Relaxed structures: Fm-3m LiBr(100) on Pa-3 ZnSe2(100)

5 cells of LiBr(100) on 2 of ZnSe2(100), with [031] along [011]; the film is strained by +3.2% and +3.2% in the plane and −1.8% along its normal. The learned potential PET-MAD placed the film on the substrate, for up to three pairs of terminations. DFT then relaxed up to 6 Å on each side of the interface, with the rest of the substrate held and the rest of the film rigid, and the same atoms of each slab alone.

The interface (35 Br, 35 Li, 64 Se and 32 Zn atoms), relaxed in r2SCAN+rVV10:
166
Lattice="6.2798 6.2798 0 -6.2798 6.2798 0 0 0 56" pbc="T T F"
Se -0.696 0.822 6.77
Se -2.44 3.956 6.767
Se 3.84 3.956 6.767
Se -0.696 7.102 6.77
Zn -0.212 3.19 7.738
Zn -2.92 6.321 7.732
Zn 3.36 6.321 7.732
Zn -0.212 9.47 7.738
Se 2.442 2.524 8.057
Se -5.579 5.669 8.059
Se 0.701 5.669 8.059
Se 2.442 8.804 8.057
Se -0.703 2.444 10.047
Se -2.431 5.583 10.048
Se 3.848 5.583 10.048
Se -0.703 8.723 10.047
Zn 3.076 3.109 10.564
Zn -6.205 6.249 10.566
Zn 0.075 6.249 10.566
Zn 3.076 9.389 10.564
Se -3.827 6.971 11.349
Se 2.453 6.971 11.349
Se 0.694 3.829 11.35
Se 0.694 10.109 11.35
Se -0.683 0.683 13.104
Se -2.457 3.823 13.104
Se 3.823 3.823 13.104
Se -0.683 6.963 13.104
Zn 0 3.14 13.787
Zn -3.14 6.28 13.787
Zn 3.14 6.28 13.787
Zn 0 9.42 13.787
Se 2.457 2.457 14.47
Se -5.597 5.597 14.47
Se 0.683 5.597 14.47
Se 2.457 8.736 14.47
Se -0.683 2.457 16.244
Se -2.457 5.596 16.244
Se 3.823 5.596 16.244
Se -0.683 8.737 16.244
Zn 0 0 16.927
Zn -3.14 3.14 16.927
Zn 3.14 3.14 16.927
Zn 0 6.28 16.927
Se 0.683 3.823 17.61
Se -3.823 6.963 17.61
Se 2.457 6.963 17.61
Se 0.683 10.103 17.61
Se -0.683 0.683 19.384
Se -2.457 3.823 19.384
Se 3.823 3.823 19.384
Se -0.683 6.963 19.384
Zn 0 3.14 20.067
Zn -3.14 6.28 20.067
Zn 3.14 6.28 20.067
Zn 0 9.42 20.067
Se 2.457 2.457 20.75
Se -5.597 5.597 20.75
Se 0.683 5.597 20.75
Se 2.457 8.736 20.75
Se -0.683 2.457 22.523
Se -2.457 5.596 22.523
Se 3.823 5.596 22.523
Se -0.683 8.737 22.523
Zn 0 0 23.207
Zn -3.14 3.14 23.207
Zn 3.14 3.14 23.207
Zn 0 6.28 23.207
Se 0.683 3.823 23.89
Se -3.823 6.963 23.89
Se 2.457 6.963 23.89
Se 0.683 10.103 23.89
Se 5.578 6.963 25.647
Se -2.466 3.845 25.67
Se -0.694 6.983 25.681
Se -2.429 10.106 25.658
Zn -0.075 3.12 26.364
Zn 3.192 6.237 26.389
Zn -3.053 6.263 26.492
Zn -0.078 9.379 26.51
Se 2.418 2.465 26.952
Se -5.569 5.591 26.957
Se 0.71 5.593 26.981
Se 2.418 8.713 26.959
Se -0.771 2.506 28.845
Se 3.845 5.568 28.906
Se -2.433 5.73 28.988
Se -0.632 8.773 29.04
Zn 2.781 3.269 29.265
Zn -6.07 6.349 29.261
Zn 0.265 6.338 29.312
Zn 2.967 9.378 29.285
Se -3.87 7.218 30.192
Se 0.8 10.284 30.212
Se 0.523 3.912 30.263
Se 2.545 6.981 30.307
Br -0.275 0.793 32.973
Br -1.632 9.457 33.088
Br -2.579 5.641 33.2
Li 3.421 6.04 33.248
Li -3.821 7.929 33.249
Li 0.73 10.594 33.191
Li -1.171 3.381 33.344
Br 2.155 8.389 33.302
Br 1.106 4.73 33.359
Li -0.256 7.044 33.436
Li -0.237 0.749 35.812
Li -2.752 5.72 35.828
Br -4.034 8.264 35.841
Li -1.565 9.562 35.795
Br 0.969 10.857 35.836
Br -1.469 3.244 35.904
Li 1.061 4.559 35.909
Br 3.577 5.815 35.883
Li 2.249 8.334 35.881
Br -0.278 7.092 35.968
Br -0.246 0.773 38.546
Li -1.502 3.285 38.546
Br 1.01 4.541 38.546
Br -2.758 5.797 38.546
Li 3.522 5.797 38.546
Li -0.246 7.053 38.546
Li -4.014 8.309 38.546
Br 2.266 8.309 38.546
Br -1.502 9.565 38.546
Li 1.01 10.821 38.546
Li -0.246 0.773 41.218
Br -1.502 3.285 41.218
Li 1.01 4.541 41.218
Li -2.758 5.797 41.218
Br 3.522 5.797 41.218
Br -0.246 7.053 41.218
Br -4.014 8.309 41.218
Li 2.266 8.309 41.218
Li -1.502 9.565 41.218
Br 1.01 10.821 41.218
Br -0.246 0.773 43.889
Li -1.502 3.285 43.889
Br 1.01 4.541 43.889
Br -2.758 5.797 43.889
Li 3.522 5.797 43.889
Li -0.246 7.053 43.889
Li -4.014 8.309 43.889
Br 2.266 8.309 43.889
Br -1.502 9.565 43.889
Li 1.01 10.821 43.889
Br -1.505 3.283 46.52
Br 3.519 5.795 46.52
Br -0.249 7.051 46.52
Br -4.016 8.307 46.52
Br 1.007 10.819 46.52
Li -0.231 0.785 46.601
Li 1.025 4.553 46.601
Li -2.743 5.809 46.601
Li 2.281 8.321 46.601
Li -1.487 9.577 46.601
Li -1.499 3.292 49.054
Li 3.525 5.804 49.054
Li -0.243 7.06 49.054
Li -4.011 8.316 49.054
Li 1.013 10.827 49.054
Br -0.246 0.773 49.269
Br 1.01 4.541 49.269
Br -2.758 5.797 49.269
Br 2.266 8.309 49.269
Br -1.502 9.565 49.269

The strained slab of Fm-3m LiBr(100) alone (35 Br and 35 Li atoms), relaxed in r2SCAN+rVV10:
70
Lattice="6.2798 6.2798 0 -6.2798 6.2798 0 0 0 30.24" pbc="T T F"
Br -0.251 0.77 7.069
Br 1.005 4.538 7.069
Br -2.763 5.794 7.069
Br 2.261 8.306 7.069
Br -1.507 9.562 7.069
Li -1.506 3.285 7.284
Li 3.518 5.797 7.284
Li -0.25 7.053 7.284
Li -4.018 8.309 7.284
Li 1.006 10.821 7.284
Li -0.25 0.774 9.737
Li 1.006 4.542 9.737
Li -2.762 5.797 9.737
Li 2.262 8.309 9.737
Li -1.506 9.565 9.737
Br -1.506 3.283 9.817
Br 3.518 5.794 9.817
Br -0.25 7.051 9.817
Br -4.018 8.307 9.817
Br 1.006 10.818 9.817
Br -0.25 0.771 12.448
Li -1.506 3.283 12.448
Br 1.006 4.538 12.448
Br -2.762 5.794 12.448
Li 3.518 5.794 12.448
Li -0.25 7.05 12.448
Li -4.018 8.306 12.448
Br 2.262 8.306 12.448
Br -1.506 9.562 12.448
Li 1.006 10.818 12.448
Li -0.25 0.771 15.12
Br -1.506 3.283 15.12
Li 1.006 4.538 15.12
Li -2.762 5.794 15.12
Br 3.518 5.794 15.12
Br -0.25 7.05 15.12
Br -4.018 8.306 15.12
Li 2.262 8.306 15.12
Li -1.506 9.562 15.12
Br 1.006 10.818 15.12
Br -0.25 0.771 17.791
Li -1.506 3.283 17.791
Br 1.006 4.538 17.791
Br -2.762 5.794 17.791
Li 3.518 5.794 17.791
Li -0.25 7.05 17.791
Li -4.018 8.306 17.791
Br 2.262 8.306 17.791
Br -1.506 9.562 17.791
Li 1.006 10.818 17.791
Br -1.508 3.281 20.423
Br 3.515 5.793 20.423
Br -0.252 7.049 20.423
Br -4.02 8.305 20.423
Br 1.003 10.817 20.423
Li -0.235 0.783 20.503
Li 1.021 4.551 20.503
Li -2.747 5.807 20.503
Li 2.277 8.319 20.503
Li -1.491 9.575 20.503
Li -1.503 3.289 22.956
Li 3.521 5.801 22.956
Li -0.247 7.057 22.956
Li -4.015 8.313 22.956
Li 1.009 10.825 22.956
Br -0.25 0.77 23.171
Br 1.006 4.538 23.171
Br -2.762 5.794 23.171
Br 2.262 8.306 23.171
Br -1.506 9.562 23.171
